Relaxed structures from a DFT study of these cases:
- the reaction AcOH → OAc* + H* (by O-H scission; AcOH = acetic acid) on bare W(110)
- the reaction AcOH → C2H3O2* + H* (by C-H scission; AcOH = acetic acid) on bare W(110)
- acetic acid adsorbed on bare W(110)

They can include metastable forms and reference structures, such as a clean host or a free molecule. Learned potentials proposed many of the starting structures, and made any amorphous part.

A slab (C2H4O2W64), relaxed in r2SCAN+rVV10 with the first 32 atoms held:
72
Lattice="10.9511 0 0 -3.6504 10.3248 0 0 0 25" pbc="T T F"
W 0.913 1.291 6
W 3.65 1.291 6
W 6.388 1.291 6
W 9.126 1.291 6
W 0 3.872 6
W 2.738 3.872 6
W 5.476 3.872 6
W 8.213 3.872 6
W -0.913 6.453 6
W 1.825 6.453 6
W 4.563 6.453 6
W 7.301 6.453 6
W -1.825 9.034 6
W 0.913 9.034 6
W 3.65 9.034 6
W 6.388 9.034 6
W 0 0 8.235
W 2.738 0 8.235
W 5.476 0 8.235
W 8.213 0 8.235
W -0.913 2.581 8.235
W 1.825 2.581 8.235
W 4.563 2.581 8.235
W 7.301 2.581 8.235
W -1.825 5.162 8.235
W 0.913 5.162 8.235
W 3.65 5.162 8.235
W 6.388 5.162 8.235
W -2.738 7.744 8.235
W 0 7.744 8.235
W 2.738 7.744 8.235
W 5.476 7.744 8.235
W 2.717 3.847 10.436
W 0.911 1.287 10.479
W 3.654 1.284 10.474
W 6.387 1.288 10.467
W 9.126 1.296 10.476
W -0.006 3.872 10.475
W 5.47 3.879 10.489
W 8.197 3.885 10.482
W 1.837 6.447 10.492
W 4.573 6.449 10.506
W -0.911 6.455 10.475
W 7.297 6.457 10.495
W -1.816 9.035 10.477
W 0.924 9.024 10.477
W 3.66 9.024 10.489
W 6.407 9.048 10.455
W 0.01 0.002 12.634
W 8.223 0.038 12.618
W -0.909 2.588 12.642
W 1.82 2.576 12.621
W 4.557 2.56 12.624
W 7.278 2.589 12.636
W 0.907 5.157 12.636
W 9.116 5.181 12.643
W 0.026 7.734 12.643
W -2.731 7.764 12.637
W -0.905 10.317 12.643
W 1.854 10.306 12.637
W 3.613 5.075 12.677
W 2.741 7.77 12.703
W 5.524 7.805 12.671
W 6.435 5.137 12.757
O 4.208 7.224 14.208
C 4.276 5.836 14.629
O 5.697 5.528 14.802
H 6.142 6.212 15.333
H 2.535 5.971 15.85
C 3.579 5.673 15.947
H 3.617 4.628 16.254
H 4.055 6.297 16.714

A slab (C2H4O2W64), relaxed in r2SCAN+rVV10 with the first 32 atoms held:
72
Lattice="10.9511 0 0 -3.6504 10.3248 0 0 0 25" pbc="T T F"
W 0.913 1.291 6
W 3.65 1.291 6
W 6.388 1.291 6
W 9.126 1.291 6
W 0 3.872 6
W 2.738 3.872 6
W 5.476 3.872 6
W 8.213 3.872 6
W -0.913 6.453 6
W 1.825 6.453 6
W 4.563 6.453 6
W 7.301 6.453 6
W -1.825 9.034 6
W 0.913 9.034 6
W 3.65 9.034 6
W 6.388 9.034 6
W 0 0 8.235
W 2.738 0 8.235
W 5.476 0 8.235
W 8.213 0 8.235
W -0.913 2.581 8.235
W 1.825 2.581 8.235
W 4.563 2.581 8.235
W 7.301 2.581 8.235
W -1.825 5.162 8.235
W 0.913 5.162 8.235
W 3.65 5.162 8.235
W 6.388 5.162 8.235
W -2.738 7.744 8.235
W 0 7.744 8.235
W 2.738 7.744 8.235
W 5.476 7.744 8.235
W 6.404 9.061 10.436
W 0.915 1.294 10.478
W 3.653 1.282 10.477
W 6.387 1.288 10.475
W 9.124 1.296 10.475
W 2.731 3.85 10.454
W -0.005 3.87 10.477
W 5.471 3.874 10.494
W 8.196 3.882 10.481
W 1.838 6.448 10.488
W 4.57 6.446 10.504
W -0.911 6.455 10.467
W 7.293 6.455 10.487
W -1.818 9.033 10.474
W 0.926 9.027 10.477
W 3.66 9.025 10.492
W 0.004 0.006 12.622
W 8.216 0.004 12.636
W 1.826 2.569 12.635
W 4.546 2.567 12.636
W 7.28 2.582 12.643
W 10.033 2.575 12.641
W 0.882 5.141 12.618
W 9.112 5.181 12.636
W 0.027 7.723 12.637
W -2.72 7.756 12.624
W -0.904 10.32 12.643
W 1.842 10.303 12.644
W 3.609 5.097 12.67
W 2.714 7.733 12.704
W 5.543 7.806 12.678
W 6.429 5.126 12.756
O 3.726 6.535 14.202
C 5.058 6.929 14.631
O 5.818 5.69 14.802
H 5.32 5.044 15.334
H 4.355 8.528 15.853
C 4.976 7.638 15.95
H 5.974 7.94 16.265
H 4.536 6.981 16.713

A slab (C2H4O2W64), relaxed in r2SCAN+rVV10 with the first 32 atoms held:
72
Lattice="10.9511 0 0 -3.6504 10.3248 0 0 0 25" pbc="T T F"
W 0.913 1.291 6
W 3.65 1.291 6
W 6.388 1.291 6
W 9.126 1.291 6
W 0 3.872 6
W 2.738 3.872 6
W 5.476 3.872 6
W 8.213 3.872 6
W -0.913 6.453 6
W 1.825 6.453 6
W 4.563 6.453 6
W 7.301 6.453 6
W -1.825 9.034 6
W 0.913 9.034 6
W 3.65 9.034 6
W 6.388 9.034 6
W 0 0 8.235
W 2.738 0 8.235
W 5.476 0 8.235
W 8.213 0 8.235
W -0.913 2.581 8.235
W 1.825 2.581 8.235
W 4.563 2.581 8.235
W 7.301 2.581 8.235
W -1.825 5.162 8.235
W 0.913 5.162 8.235
W 3.65 5.162 8.235
W 6.388 5.162 8.235
W -2.738 7.744 8.235
W 0 7.744 8.235
W 2.738 7.744 8.235
W 5.476 7.744 8.235
W 0.911 1.293 10.474
W 3.65 1.29 10.479
W 6.39 1.29 10.481
W 9.126 1.289 10.476
W 0 3.873 10.473
W 2.737 3.872 10.479
W 5.476 3.869 10.476
W 8.215 3.869 10.477
W -0.926 6.463 10.487
W 1.824 6.453 10.474
W 4.56 6.452 10.473
W 7.299 6.453 10.477
W -1.827 9.034 10.477
W 0.915 9.034 10.476
W 3.651 9.036 10.474
W 6.404 9.026 10.484
W 0.003 0.012 12.627
W 2.749 0.014 12.623
W 5.483 0.005 12.643
W -0.91 2.579 12.642
W 1.825 2.588 12.64
W 4.568 2.585 12.646
W 7.301 2.578 12.646
W 9.126 5.142 12.621
W 0.911 5.163 12.642
W 3.649 5.168 12.644
W 6.381 5.15 12.634
W 2.741 7.745 12.641
W 5.47 7.729 12.624
W 0.022 7.751 12.623
W 4.565 10.321 12.643
W 8.205 7.744 12.786
H 6.433 6.695 14.834
O -2.472 7.778 14.905
O 6.679 6.8 15.817
C 7.835 7.39 15.897
H -1.576 7.967 17.233
C -2.596 7.599 17.272
H 8.297 6.667 17.834
H 7.719 8.326 17.782

A slab (C2H4O2W64), relaxed in r2SCAN+rVV10 with the first 32 atoms held:
72
Lattice="10.9511 0 0 -3.6504 10.3248 0 0 0 25" pbc="T T F"
W 0.913 1.291 6
W 3.65 1.291 6
W 6.388 1.291 6
W 9.126 1.291 6
W 0 3.872 6
W 2.738 3.872 6
W 5.476 3.872 6
W 8.213 3.872 6
W -0.913 6.453 6
W 1.825 6.453 6
W 4.563 6.453 6
W 7.301 6.453 6
W -1.825 9.034 6
W 0.913 9.034 6
W 3.65 9.034 6
W 6.388 9.034 6
W 0 0 8.235
W 2.738 0 8.235
W 5.476 0 8.235
W 8.213 0 8.235
W -0.913 2.581 8.235
W 1.825 2.581 8.235
W 4.563 2.581 8.235
W 7.301 2.581 8.235
W -1.825 5.162 8.235
W 0.913 5.162 8.235
W 3.65 5.162 8.235
W 6.388 5.162 8.235
W -2.738 7.744 8.235
W 0 7.744 8.235
W 2.738 7.744 8.235
W 5.476 7.744 8.235
W 0.902 1.288 10.473
W 3.641 1.273 10.456
W 6.382 1.302 10.496
W 9.106 1.3 10.481
W 0.001 3.871 10.467
W 2.747 3.869 10.485
W 5.474 3.875 10.498
W 8.201 3.879 10.491
W 1.843 6.441 10.482
W 4.573 6.449 10.488
W -0.903 6.453 10.477
W 7.31 6.477 10.452
W -1.824 9.036 10.479
W 0.916 9.025 10.477
W 3.652 9.035 10.476
W 6.383 9.044 10.478
W 8.185 0.027 12.646
W 10.935 0.002 12.641
W 1.784 2.568 12.618
W 10.011 2.61 12.637
W 0.956 5.145 12.641
W -1.778 5.19 12.614
W -2.737 7.749 12.632
W 0.009 7.739 12.646
W 2.761 7.72 12.641
W 5.48 7.756 12.632
W -0.927 10.296 12.625
W 1.82 10.287 12.626
W 4.468 2.48 12.673
W 7.307 2.607 12.709
W 3.702 5.128 12.725
W 6.441 5.238 12.675
O 6.425 3.994 14.312
C 5.015 4.142 14.535
O 4.542 2.774 14.815
H 5.249 2.289 15.277
H 5.212 5.951 15.668
C 4.764 4.965 15.776
H 3.692 5.082 15.941
H 5.205 4.457 16.642

A slab (C2H4O2W64), relaxed in r2SCAN+rVV10 with the first 32 atoms held:
72
Lattice="10.9511 0 0 -3.6504 10.3248 0 0 0 25" pbc="T T F"
W 0.913 1.291 6
W 3.65 1.291 6
W 6.388 1.291 6
W 9.126 1.291 6
W 0 3.872 6
W 2.738 3.872 6
W 5.476 3.872 6
W 8.213 3.872 6
W -0.913 6.453 6
W 1.825 6.453 6
W 4.563 6.453 6
W 7.301 6.453 6
W -1.825 9.034 6
W 0.913 9.034 6
W 3.65 9.034 6
W 6.388 9.034 6
W 0 0 8.235
W 2.738 0 8.235
W 5.476 0 8.235
W 8.213 0 8.235
W -0.913 2.581 8.235
W 1.825 2.581 8.235
W 4.563 2.581 8.235
W 7.301 2.581 8.235
W -1.825 5.162 8.235
W 0.913 5.162 8.235
W 3.65 5.162 8.235
W 6.388 5.162 8.235
W -2.738 7.744 8.235
W 0 7.744 8.235
W 2.738 7.744 8.235
W 5.476 7.744 8.235
W 0.913 1.29 10.479
W 3.652 1.289 10.478
W 6.388 1.293 10.473
W 9.126 1.291 10.48
W -0.003 3.869 10.471
W 2.737 3.871 10.477
W 5.459 3.883 10.487
W 8.211 3.871 10.474
W 1.841 6.442 10.486
W -0.911 6.454 10.476
W 4.564 6.454 10.476
W 7.303 6.452 10.478
W -1.824 9.033 10.482
W 0.912 9.033 10.476
W 3.651 9.038 10.471
W 6.389 9.034 10.479
W 8.211 0.003 12.639
W 1.815 2.567 12.631
W 4.56 2.56 12.624
W 7.297 2.585 12.64
W 10.036 2.583 12.639
W 0.899 5.148 12.622
W -1.824 5.165 12.642
W 6.406 5.173 12.624
W -2.73 7.747 12.645
W 0.008 7.738 12.649
W 2.747 7.762 12.622
W 5.486 7.758 12.631
W -0.914 10.316 12.646
W 1.823 10.323 12.643
W -0.001 0 12.652
W 3.646 5.166 12.787
H 1.873 6.415 14.842
O 3.787 5.067 14.9
O 2.112 6.249 15.812
C 3.175 5.498 15.891
H 4.558 4.626 17.238
C 3.621 5.172 17.269
H 2.853 4.569 17.757
H 3.727 6.091 17.847

A slab (C2H4O2W64), relaxed in r2SCAN+rVV10 with the first 32 atoms held:
72
Lattice="10.9511 0 0 -3.6504 10.3248 0 0 0 25" pbc="T T F"
W 0.913 1.291 6
W 3.65 1.291 6
W 6.388 1.291 6
W 9.126 1.291 6
W 0 3.872 6
W 2.738 3.872 6
W 5.476 3.872 6
W 8.213 3.872 6
W -0.913 6.453 6
W 1.825 6.453 6
W 4.563 6.453 6
W 7.301 6.453 6
W -1.825 9.034 6
W 0.913 9.034 6
W 3.65 9.034 6
W 6.388 9.034 6
W 0 0 8.235
W 2.738 0 8.235
W 5.476 0 8.235
W 8.213 0 8.235
W -0.913 2.581 8.235
W 1.825 2.581 8.235
W 4.563 2.581 8.235
W 7.301 2.581 8.235
W -1.825 5.162 8.235
W 0.913 5.162 8.235
W 3.65 5.162 8.235
W 6.388 5.162 8.235
W -2.738 7.744 8.235
W 0 7.744 8.235
W 2.738 7.744 8.235
W 5.476 7.744 8.235
W 0.912 1.291 10.479
W 3.65 1.288 10.475
W 6.39 1.288 10.477
W 9.126 1.292 10.473
W -0.001 3.872 10.475
W 2.735 3.871 10.473
W 5.474 3.871 10.477
W 8.199 3.882 10.487
W 4.578 6.445 10.483
W -0.91 6.452 10.476
W 1.826 6.455 10.474
W 7.3 6.453 10.476
W -1.825 9.034 10.479
W 0.914 9.033 10.481
W 3.651 9.032 10.477
W 6.387 9.037 10.474
W -0.001 0.006 12.64
W 2.743 0.004 12.647
W -0.914 2.582 12.642
W 1.823 2.586 12.644
W 4.556 2.569 12.634
W 7.3 2.56 12.623
W -1.804 5.171 12.624
W 0.916 5.165 12.641
W 3.643 5.15 12.623
W 0.006 7.748 12.643
W 2.74 7.739 12.644
W -2.729 7.757 12.623
W 5.479 7.755 12.627
W 1.825 10.322 12.645
W 4.565 10.322 12.642
W 6.38 5.162 12.788
H 4.594 4.1 14.821
O 6.627 5.212 14.908
O 4.824 4.225 15.808
C 5.966 4.839 15.896
C 6.45 5.121 17.27
H 7.537 5.093 17.289
H 6.135 6.134 17.536
H 6.021 4.426 17.986

A slab (C2H4O2W64), relaxed in r2SCAN+rVV10 with the first 32 atoms held:
72
Lattice="10.9511 0 0 -3.6504 10.3248 0 0 0 25" pbc="T T F"
W 0.913 1.291 6
W 3.65 1.291 6
W 6.388 1.291 6
W 9.126 1.291 6
W 0 3.872 6
W 2.738 3.872 6
W 5.476 3.872 6
W 8.213 3.872 6
W -0.913 6.453 6
W 1.825 6.453 6
W 4.563 6.453 6
W 7.301 6.453 6
W -1.825 9.034 6
W 0.913 9.034 6
W 3.65 9.034 6
W 6.388 9.034 6
W 0 0 8.235
W 2.738 0 8.235
W 5.476 0 8.235
W 8.213 0 8.235
W -0.913 2.581 8.235
W 1.825 2.581 8.235
W 4.563 2.581 8.235
W 7.301 2.581 8.235
W -1.825 5.162 8.235
W 0.913 5.162 8.235
W 3.65 5.162 8.235
W 6.388 5.162 8.235
W -2.738 7.744 8.235
W 0 7.744 8.235
W 2.738 7.744 8.235
W 5.476 7.744 8.235
W 0.91 1.295 10.469
W 3.654 1.293 10.48
W 6.388 1.287 10.477
W 9.126 1.288 10.469
W -0.019 3.883 10.48
W 2.733 3.873 10.482
W 5.472 3.869 10.477
W 8.214 3.864 10.465
W 7.317 6.444 10.497
W -0.931 6.462 10.495
W 1.823 6.454 10.472
W 4.561 6.455 10.472
W -1.826 9.044 10.466
W 0.918 9.036 10.474
W 3.654 9.033 10.477
W 6.405 9.023 10.483
W 0.015 0.012 12.619
W 2.755 0.019 12.622
W 5.482 0.006 12.648
W 7.294 2.56 12.624
W 10.029 2.59 12.623
W 6.361 5.124 12.604
W 0.897 5.199 12.626
W 2.737 7.739 12.643
W 5.457 7.719 12.625
W 0.025 7.778 12.609
W 4.568 10.318 12.638
W 1.807 2.594 12.658
W 4.573 2.566 12.656
W 3.632 5.173 12.661
W 9.123 5.141 12.777
W -2.747 7.774 12.77
H 3.291 3.48 13.746
O 8.921 5.387 14.827
O -2.575 7.537 14.82
C 8.637 6.461 15.44
C 8.57 6.453 16.927
H 7.528 6.298 17.222
H -1.783 5.641 17.332
H -2.063 7.415 17.322

A slab (C2H4O2W64), relaxed in r2SCAN+rVV10 with the first 32 atoms held:
72
Lattice="10.9511 0 0 -3.6504 10.3248 0 0 0 25" pbc="T T F"
W 0.913 1.291 6
W 3.65 1.291 6
W 6.388 1.291 6
W 9.126 1.291 6
W 0 3.872 6
W 2.738 3.872 6
W 5.476 3.872 6
W 8.213 3.872 6
W -0.913 6.453 6
W 1.825 6.453 6
W 4.563 6.453 6
W 7.301 6.453 6
W -1.825 9.034 6
W 0.913 9.034 6
W 3.65 9.034 6
W 6.388 9.034 6
W 0 0 8.235
W 2.738 0 8.235
W 5.476 0 8.235
W 8.213 0 8.235
W -0.913 2.581 8.235
W 1.825 2.581 8.235
W 4.563 2.581 8.235
W 7.301 2.581 8.235
W -1.825 5.162 8.235
W 0.913 5.162 8.235
W 3.65 5.162 8.235
W 6.388 5.162 8.235
W -2.738 7.744 8.235
W 0 7.744 8.235
W 2.738 7.744 8.235
W 5.476 7.744 8.235
W 0.918 1.293 10.484
W 3.656 1.286 10.473
W 6.386 1.29 10.471
W 9.123 1.297 10.477
W -0.005 3.869 10.483
W 2.741 3.861 10.473
W 5.465 3.876 10.478
W 8.21 3.873 10.473
W 1.825 6.438 10.466
W -0.915 6.456 10.467
W 4.549 6.462 10.496
W 7.284 6.472 10.481
W -1.821 9.033 10.472
W 0.923 9.026 10.478
W 3.675 9.027 10.479
W 6.398 9.041 10.463
W 2.742 0 12.638
W 5.469 0.011 12.639
W 8.225 0.028 12.598
W 1.839 2.562 12.644
W 4.566 2.565 12.636
W 7.306 2.595 12.646
W 6.414 5.143 12.603
W 0.875 5.165 12.62
W 9.102 5.178 12.638
W -0.013 7.739 12.637
W -2.732 7.755 12.63
W -3.634 10.319 12.628
W 10.027 2.585 12.667
W 3.659 5.138 12.7
W 2.703 7.752 12.702
W 5.479 7.752 12.815
H 0.558 3.468 13.738
C 3.921 7.036 14.624
O 5.173 7.489 14.786
O 3.785 5.617 14.884
C 2.757 7.816 14.954
H 4.62 5.308 15.27
H 1.959 7.268 15.442
H 2.978 8.783 15.393
